Relaxed structures: Fm-3m LiH(100) on I4mm BaSrTi2O6(110) [perovskite (100)]

4 cells of LiH(100) on 1 of BaSrTi2O6(110), with [01-1] along [1-11]; the film is strained by −0.7% and −1.2% in the plane and +0.5% along its normal. The learned potential PET-MAD placed the film on the substrate, for up to three pairs of terminations. DFT then relaxed up to 6 Å on each side of the interface, with the rest of the substrate held and the rest of the film rigid, and the same atoms of each slab alone.

The interface (5 Ba, 36 H, 36 Li, 30 O, 5 Sr and 10 Ti atoms), relaxed in r2SCAN+rVV10:
122
Lattice="5.5915 0 0 -0.0288 5.5914 0 0 0 50.4" pbc="T T F"
O 2.719 0.034 7.323
Ba 2.768 2.816 7.312
O 5.54 2.867 7.323
Sr 0 0.008 7.597
Ti 2.793 0.007 9.22
O 4.146 1.434 9.231
O 1.347 1.451 9.247
Ti -0.013 2.805 9.219
O 4.117 4.235 9.245
O 1.335 4.23 9.263
O 2.752 0.059 11.25
Ba 5.572 0.024 11.277
Sr 2.778 2.807 11.273
O 5.513 2.838 11.25
O 1.331 1.457 13.206
O 4.134 1.45 13.201
Ti -0.013 2.795 13.206
O 1.324 4.246 13.211
O 4.112 4.253 13.206
Ti 2.768 5.59 13.206
O 2.739 0.049 15.178
Sr 5.584 0.007 15.178
Ba 2.758 2.819 15.178
O 5.528 2.852 15.178
O 1.331 1.457 17.15
Ti -0.013 2.795 17.15
O 1.324 4.246 17.145
O 4.112 4.253 17.15
Ti 2.768 5.59 17.15
O 4.134 1.45 17.155
Ba 5.568 0.024 19.121
O 2.747 0.056 19.121
Sr 2.774 2.803 19.121
O 5.521 2.845 19.121
Ti 2.847 0.019 21.074
O 4.106 1.438 21.082
O 1.312 1.458 21.09
Ti 0.037 2.816 21.074
O 1.301 4.23 21.093
O 4.086 4.247 21.083
O 2.7 0.043 23.054
Ba 2.781 2.829 23.105
O 5.508 2.842 23.052
Sr 0.038 0.026 23.16
Ti 0.065 2.824 24.95
Ti 2.884 0.03 24.95
O 1.28 1.446 25.039
O 4.109 1.414 25.045
O 1.272 4.231 25.043
O 4.095 4.271 25.039
H 2.726 0.042 26.903
H 5.505 2.838 26.907
Li 1.338 1.416 27.059
Li 4.137 1.454 27.066
Li 4.128 4.218 27.064
Li 1.32 4.256 27.06
H 5.527 0.042 27.313
H 2.716 2.838 27.299
Li 5.532 0.042 29.134
Li 2.72 2.837 29.128
Li 2.739 0.041 29.24
H 1.333 1.438 29.169
H 4.127 1.441 29.165
Li 5.522 2.837 29.239
H 1.318 4.236 29.166
H 4.113 4.233 29.168
H 2.738 0.042 31.18
H 5.532 0.042 31.193
Li 1.332 1.439 31.18
Li 4.128 1.44 31.181
H 2.722 2.837 31.193
H 5.519 2.837 31.18
Li 1.318 4.235 31.181
Li 4.113 4.234 31.18
Li 2.737 0.042 33.189
Li 5.533 0.042 33.189
H 1.332 1.44 33.189
H 4.128 1.44 33.189
Li 2.722 2.837 33.189
Li 5.518 2.837 33.189
H 1.317 4.235 33.189
H 4.113 4.235 33.189
H 2.737 0.042 35.196
H 5.533 0.042 35.196
Li 1.332 1.44 35.196
Li 4.128 1.44 35.196
H 2.722 2.837 35.196
H 5.518 2.837 35.196
Li 1.317 4.235 35.196
Li 4.113 4.235 35.196
Li 2.737 0.042 37.202
Li 5.533 0.042 37.202
H 1.332 1.44 37.202
H 4.128 1.44 37.202
Li 2.722 2.837 37.202
Li 5.518 2.837 37.202
H 1.317 4.235 37.202
H 4.113 4.235 37.202
H 2.737 0.042 39.209
H 5.533 0.042 39.209
Li 1.332 1.44 39.209
Li 4.128 1.44 39.209
H 2.722 2.837 39.209
H 5.518 2.837 39.209
Li 1.317 4.235 39.209
Li 4.113 4.235 39.209
Li 2.735 0.042 41.196
Li 5.53 0.042 41.196
H 1.333 1.44 41.194
H 4.129 1.44 41.194
Li 2.72 2.838 41.196
Li 5.516 2.838 41.196
H 1.319 4.236 41.194
H 4.114 4.236 41.194
Li 1.331 1.438 43.123
Li 4.127 1.438 43.123
Li 1.316 4.234 43.123
Li 4.112 4.234 43.123
H 2.737 0.043 43.185
H 5.533 0.043 43.185
H 2.723 2.838 43.185
H 5.519 2.838 43.185

The strained slab of Fm-3m LiH(100) alone (36 H and 36 Li atoms), relaxed in r2SCAN+rVV10:
72
Lattice="5.5915 0 0 -0.0288 5.5914 0 0 0 30.24" pbc="T T F"
H 2.737 0.042 7.12
H 5.533 0.042 7.12
H 2.723 2.837 7.12
H 5.518 2.837 7.12
Li 1.332 1.439 7.167
Li 4.128 1.439 7.167
Li 1.318 4.235 7.167
Li 4.113 4.235 7.167
Li 2.737 0.042 9.114
Li 5.533 0.042 9.114
H 1.332 1.44 9.119
H 4.128 1.44 9.119
Li 2.722 2.838 9.114
Li 5.518 2.838 9.114
H 1.318 4.235 9.119
H 4.114 4.235 9.119
H 2.738 0.042 11.11
H 5.534 0.042 11.11
Li 1.332 1.44 11.107
Li 4.128 1.44 11.107
H 2.723 2.838 11.11
H 5.519 2.838 11.11
Li 1.318 4.235 11.107
Li 4.114 4.235 11.107
Li 2.738 0.042 13.096
Li 5.534 0.042 13.096
H 1.333 1.44 13.096
H 4.129 1.44 13.096
Li 2.724 2.837 13.096
Li 5.52 2.837 13.096
H 1.319 4.235 13.096
H 4.114 4.235 13.096
H 2.738 0.042 15.102
H 5.534 0.042 15.102
Li 1.333 1.44 15.102
Li 4.129 1.44 15.102
H 2.724 2.837 15.102
H 5.52 2.837 15.102
Li 1.319 4.235 15.102
Li 4.114 4.235 15.102
Li 2.738 0.042 17.108
Li 5.534 0.042 17.108
H 1.333 1.44 17.108
H 4.129 1.44 17.108
Li 2.724 2.837 17.108
Li 5.52 2.837 17.108
H 1.319 4.235 17.108
H 4.114 4.235 17.108
H 2.738 0.042 19.114
H 5.534 0.042 19.114
Li 1.333 1.44 19.114
Li 4.129 1.44 19.114
H 2.724 2.837 19.114
H 5.52 2.837 19.114
Li 1.319 4.235 19.114
Li 4.114 4.235 19.114
Li 2.736 0.042 21.102
Li 5.532 0.042 21.102
H 1.334 1.44 21.1
H 4.13 1.44 21.1
Li 2.722 2.838 21.102
Li 5.517 2.838 21.102
H 1.32 4.236 21.1
H 4.116 4.236 21.1
Li 1.332 1.438 23.029
Li 4.128 1.438 23.029
Li 1.318 4.234 23.029
Li 4.114 4.234 23.029
H 2.739 0.043 23.091
H 5.534 0.043 23.091
H 2.724 2.838 23.091
H 5.52 2.838 23.091

The interface (5 Ba, 36 H, 36 Li, 30 O, 5 Sr and 10 Ti atoms), relaxed in r2SCAN+rVV10:
122
Lattice="5.5915 0 0 -0.0288 5.5914 0 0 0 50.4" pbc="T T F"
O 4.052 1.434 7.097
O 1.283 1.476 7.104
O 1.266 4.208 7.091
O 4.03 4.243 7.109
Ti 2.86 0.03 7.21
Ti 0.057 2.826 7.207
Sr 2.8 2.828 8.931
Ba 5.584 0.033 9.011
O 2.732 0.042 9.068
O 5.501 2.837 9.067
O 4.104 1.436 11.034
O 1.292 4.233 11.049
O 4.089 4.255 11.04
Ti 2.846 0.019 11.061
O 1.295 1.448 11.052
Ti 0.034 2.813 11.06
O 2.739 0.049 13.006
Sr 5.584 0.007 13.006
Ba 2.758 2.819 13.006
O 5.528 2.852 13.006
O 1.331 1.457 14.978
O 4.134 1.45 14.983
Ti -0.013 2.795 14.978
O 1.324 4.246 14.973
O 4.112 4.253 14.978
Ti 2.768 5.59 14.978
Ba 5.568 0.024 16.95
O 2.747 0.056 16.95
Sr 2.774 2.803 16.95
O 5.521 2.845 16.95
O 1.331 1.457 18.921
O 4.134 1.45 18.916
Ti -0.013 2.795 18.921
O 1.324 4.246 18.926
O 4.112 4.253 18.921
Ti 2.768 5.59 18.921
O 2.741 0.045 20.88
Sr 5.579 0.011 20.856
Ba 2.755 2.821 20.855
O 5.531 2.852 20.88
Ti 2.782 0.013 22.89
O 1.34 1.445 22.863
O 4.145 1.439 22.858
Ti 5.561 2.807 22.89
O 1.333 4.237 22.868
O 4.125 4.244 22.865
Sr 2.757 2.816 24.576
Ba 5.563 0.026 24.788
O 2.756 0.056 24.801
O 5.524 2.834 24.801
Li 2.758 0.042 26.739
Li 5.537 2.833 26.739
H 1.351 1.44 27.219
H 4.149 1.436 27.233
H 1.332 4.239 27.227
H 4.132 4.235 27.219
Li 2.741 2.838 27.616
Li 5.551 0.043 27.662
H 5.552 0.041 29.436
Li 1.354 1.441 29.418
Li 4.144 1.441 29.412
H 2.742 2.837 29.411
Li 1.339 4.232 29.412
Li 4.13 4.232 29.418
H 2.756 0.041 29.459
H 5.538 2.837 29.459
Li 2.757 0.041 31.403
Li 5.553 0.041 31.434
H 1.353 1.439 31.418
H 4.146 1.44 31.418
Li 2.743 2.836 31.437
Li 5.538 2.836 31.403
H 1.338 4.233 31.418
H 4.132 4.233 31.418
H 2.757 0.04 33.426
H 5.553 0.04 33.426
Li 1.352 1.438 33.426
Li 4.148 1.438 33.426
H 2.743 2.836 33.426
H 5.538 2.836 33.426
Li 1.338 4.234 33.426
Li 4.133 4.234 33.426
Li 2.757 0.04 35.432
Li 5.553 0.04 35.432
H 1.352 1.438 35.432
H 4.148 1.438 35.432
Li 2.743 2.836 35.432
Li 5.538 2.836 35.432
H 1.338 4.234 35.432
H 4.133 4.234 35.432
H 2.757 0.04 37.438
H 5.553 0.04 37.438
Li 1.352 1.438 37.438
Li 4.148 1.438 37.438
H 2.743 2.836 37.438
H 5.538 2.836 37.438
Li 1.338 4.234 37.438
Li 4.133 4.234 37.438
Li 2.757 0.04 39.445
Li 5.553 0.04 39.445
H 1.352 1.438 39.445
H 4.148 1.438 39.445
Li 2.743 2.836 39.445
Li 5.538 2.836 39.445
H 1.338 4.234 39.445
H 4.133 4.234 39.445
H 2.758 0.041 41.43
H 5.554 0.041 41.43
Li 1.35 1.439 41.432
Li 4.146 1.439 41.432
H 2.744 2.837 41.43
H 5.54 2.837 41.43
Li 1.335 4.234 41.432
Li 4.131 4.234 41.432
Li 2.756 0.039 43.359
Li 5.552 0.039 43.359
H 1.352 1.439 43.421
H 4.148 1.439 43.421
Li 2.742 2.835 43.359
Li 5.538 2.835 43.359
H 1.338 4.235 43.421
H 4.134 4.235 43.421
